Relaxed structures from a DFT study of the aqueous equilibrium [TiO(C2O4)(OH)2]²⁻ + C2H2O4 ⇌ [Ti(C2O4)2(OH)2]²⁻ + H2O; ligand, in any protonation state: oxalate

They can include metastable forms and fragments. Learned potentials proposed many of the starting structures.

A dissolved species (4 C, 2 H, 10 O and 1 Ti atoms, charge -2, singlet), relaxed in B3LYP-D4 in a continuum of water:
17
pbc="F F F"
Ti 0.017 0.904 0.128
O 0.153 -0.847 1.261
C -0.931 -1.381 1.688
O -1.034 -2.412 2.35
C -2.195 -0.563 1.279
O -1.902 0.489 0.587
O -3.323 -0.913 1.605
O -0.174 -0.458 -1.444
C 0.893 -0.887 -2.01
O 0.962 -1.7 -2.93
C 2.183 -0.252 -1.403
O 1.923 0.574 -0.443
O 3.298 -0.532 -1.824
O 0.57 1.894 1.56
O -0.496 2.278 -0.96
H 1.142 1.589 2.281
H -1.087 2.219 -1.726

A dissolved species (4 C, 9 O and 1 Ti atoms, charge -2, singlet), relaxed in B3LYP-D4 in a continuum of water:
14
pbc="F F F"
Ti 0.547 0.493 0.413
O -0.325 -0.755 1.741
C -1.555 -0.546 2.092
O -2.213 -1.225 2.868
C -2.156 0.72 1.394
O -1.3 1.292 0.608
O -3.306 1.081 1.6
O 1.565 -1.051 -0.405
C 1.766 -1.068 -1.684
O 2.343 -1.941 -2.316
C 1.168 0.196 -2.388
O 0.595 0.995 -1.545
O 1.257 0.36 -3.597
O 1.613 1.448 1.219

A dissolved species (4 C, 4 H, 11 O and 1 Ti atoms, charge -2, singlet), relaxed in B3LYP-D4 in a continuum of water:
20
pbc="F F F"
Ti -0.286 -0.42 -0.444
O 1.724 -1.048 -0.724
C 2.27 -1.883 0.079
O 3.42 -2.32 0.006
C 1.306 -2.319 1.215
O 0.162 -1.754 1.128
O 1.658 -3.125 2.08
O -1.831 -0.246 0.985
C -2.684 0.705 0.928
O -3.63 0.885 1.7
C -2.417 1.671 -0.257
O -1.394 1.323 -0.944
O -3.138 2.649 -0.468
O 0.679 0.695 -2.138
O 0.809 1.155 0.925
O -1.028 -1.493 -1.452
H 1.647 0.691 -2.073
H 0.394 1.623 -2.163
H 0.563 2.076 0.746
H 1.777 1.134 0.87

A dissolved species (4 C, 2 H, 10 O and 1 Ti atoms, charge -2, singlet), relaxed in B3LYP-D4 in a continuum of water:
17
pbc="F F F"
Ti -0.072 -0.572 0.619
O 0.642 -0.689 -1.318
C 1.868 -0.377 -1.543
O 2.438 -0.38 -2.631
C 2.622 0.023 -0.237
O 1.861 -0.037 0.807
O 3.803 0.346 -0.248
O -1.928 -0.618 -0.156
C -2.487 0.463 -0.594
O -3.605 0.538 -1.089
C -1.578 1.721 -0.427
O -0.455 1.443 0.121
O -1.964 2.828 -0.801
O -0.421 -0.153 2.368
O -0.008 -2.393 0.813
H -0.348 0.737 2.745
H -0.368 -2.881 1.57

A dissolved species with 12 outer waters (4 C, 26 H, 22 O and 1 Ti atoms, charge -2, singlet), relaxed in B3LYP-D4 in a continuum of water:
53
pbc="F F F"
Ti 1.069 0.694 -0.064
O 1.241 -0.628 1.612
C 0.164 -1.02 2.174
O 0.072 -1.786 3.136
C -1.105 -0.41 1.513
O -0.822 0.454 0.592
O -2.239 -0.733 1.849
O 0.797 -1.152 -1.047
C 1.839 -1.848 -1.311
O 1.871 -2.97 -1.816
C 3.149 -1.107 -0.91
O 2.931 0.097 -0.506
O 4.25 -1.647 -0.971
O 1.739 2.048 0.979
O 0.524 1.621 -1.497
H 2.428 1.804 1.643
H -0.232 1.438 -2.143
O -3.754 -0.493 -0.58
H -3.351 -0.497 0.312
H -3.723 0.447 -0.866
O 0.28 4.359 1.024
H 0.473 4.934 1.779
H 0.866 3.569 1.123
O -1.727 -1.484 -2.191
H -0.889 -1.364 -1.695
H -2.448 -1.217 -1.569
O -2.119 2.946 0.761
H -1.709 2.057 0.766
H -1.35 3.554 0.838
O -3.453 2.176 -1.469
H -3.003 2.622 -0.706
H -4.193 2.748 -1.722
O -2.144 -2.492 4.665
H -1.421 -2.207 4.062
H -2.95 -2.161 4.243
O -0.654 -4.073 -2.392
H 0.249 -3.728 -2.204
H -1.208 -3.262 -2.383
O -1.351 -5.591 -0.206
H -1.667 -6.435 -0.56
H -1.11 -5.059 -1.004
O -1.491 1.143 -3.112
H -1.612 0.18 -2.938
H -2.231 1.569 -2.619
O 5.672 -0.328 1.169
H 6.236 0.381 0.824
H 5.285 -0.747 0.372
O 3.515 0.702 2.685
H 4.276 0.382 2.148
H 2.818 0.036 2.526
O 0.808 4.412 -1.753
H 0.76 3.432 -1.75
H 0.643 4.63 -0.813

A dissolved species with 12 outer waters (4 C, 26 H, 22 O and 1 Ti atoms, charge -2, singlet), relaxed in B3LYP-D4 in a continuum of water:
53
pbc="F F F"
Ti -0.171 0.34 -0.27
O -0.585 -1.563 0.528
C -1.803 -1.869 0.752
O -2.226 -2.916 1.249
C -2.782 -0.736 0.326
O -2.184 0.236 -0.26
O -3.991 -0.784 0.556
O -0.197 -0.749 -2.067
C 0.905 -1.197 -2.518
O 1.056 -1.89 -3.531
C 2.128 -0.777 -1.653
O 1.772 -0.12 -0.596
O 3.276 -1.048 -1.98
O 0.19 0.891 1.429
O -0.338 1.965 -1.057
H 0.604 0.322 2.135
H -1.192 2.452 -1.239
O -2.689 3.196 -1.415
H -3.22 2.943 -0.617
H -2.629 4.163 -1.383
O -0.283 -4.724 2.092
H -0.976 -4.093 1.79
H -0.776 -5.456 2.491
O -5.481 -2.742 1.895
H -6.361 -2.336 1.89
H -4.909 -2.092 1.43
O -4.059 2.401 0.85
H -3.28 2.389 1.46
H -4.251 1.46 0.692
O 3.377 1.812 0.639
H 2.861 1.057 0.282
H 2.807 2.59 0.424
O -1.842 2.41 2.499
H -1.493 3.309 2.596
H -1.097 1.889 2.11
O -1.301 -2.709 -4.788
H -0.464 -2.418 -4.361
H -1.017 -3.246 -5.543
O 1.561 3.769 -0.111
H 0.859 3.161 -0.445
H 1.165 4.205 0.658
O 3.606 1.156 3.276
H 3.454 1.948 3.814
H 3.531 1.465 2.336
O 1.463 -0.537 3.308
H 1.023 -0.517 4.171
H 2.252 0.057 3.401
O 3.349 -3.054 -4.623
H 2.962 -3.576 -5.341
H 2.581 -2.616 -4.196
O 5.327 0.782 -1.139
H 4.787 1.303 -0.509
H 4.7 0.093 -1.438
